Relaxed structures: I4/mmm Sr3Ti2O7(001) on P-4m2 Si3Ge(110) [diamond structure (100)]

2 cells of Sr3Ti2O7(001) on 1 of Si3Ge(110), with [110] along [1-10]; the film is strained by −0.2% and −0.7% in the plane and +0.5% along its normal. The learned potential PET-MAD placed the film on the substrate, for up to three pairs of terminations. DFT then relaxed up to 6 Å on each side of the interface, with the rest of the substrate held and the rest of the film rigid, and the same atoms of each slab alone.

The strained slab of I4/mmm Sr3Ti2O7(001) alone (28 O, 12 Sr and 8 Ti atoms), relaxed in r2SCAN+rVV10:
48
Lattice="5.4703 0 0 0 5.496 0 0 0 32" pbc="T T F"
O 1.303 1.385 6.978
O 4.038 4.133 6.977
Sr 4.037 1.387 7.172
Sr 1.302 4.134 7.172
O 5.368 0.049 8.937
Ti 1.303 1.386 8.898
O 2.708 2.721 8.937
O 5.443 2.797 8.937
Ti 4.037 4.134 8.898
O 2.632 5.469 8.937
O 1.302 1.385 10.902
Sr 4.039 1.386 10.918
Sr 1.302 4.134 10.917
O 4.038 4.133 10.902
O 2.669 0.01 12.853
O 5.405 0.011 12.854
Ti 1.303 1.386 12.882
O 2.67 2.759 12.854
O 5.404 2.758 12.853
Ti 4.038 4.134 12.882
Sr 4.038 1.387 14.665
Sr 1.303 4.135 14.665
O 1.303 1.385 14.848
O 4.038 4.133 14.848
O 4.038 1.382 17.151
O 1.303 4.13 17.151
Sr 1.303 1.387 17.333
Sr 4.038 4.135 17.333
O 2.67 0.011 19.145
O 5.405 0.01 19.145
Ti 4.038 1.386 19.117
O 2.67 2.758 19.145
O 5.405 2.759 19.145
Ti 1.303 4.133 19.117
Sr 1.308 1.39 21.076
O 4.037 1.381 21.09
O 1.302 4.129 21.09
Sr 4.043 4.138 21.076
O 2.67 0.008 23.064
O 5.405 0.007 23.062
Ti 4.044 1.389 23.102
O 2.669 2.755 23.062
O 5.405 2.756 23.064
Ti 1.308 4.137 23.102
Sr 1.31 1.391 24.823
Sr 4.045 4.139 24.823
O 4.036 1.379 25.018
O 1.301 4.127 25.018
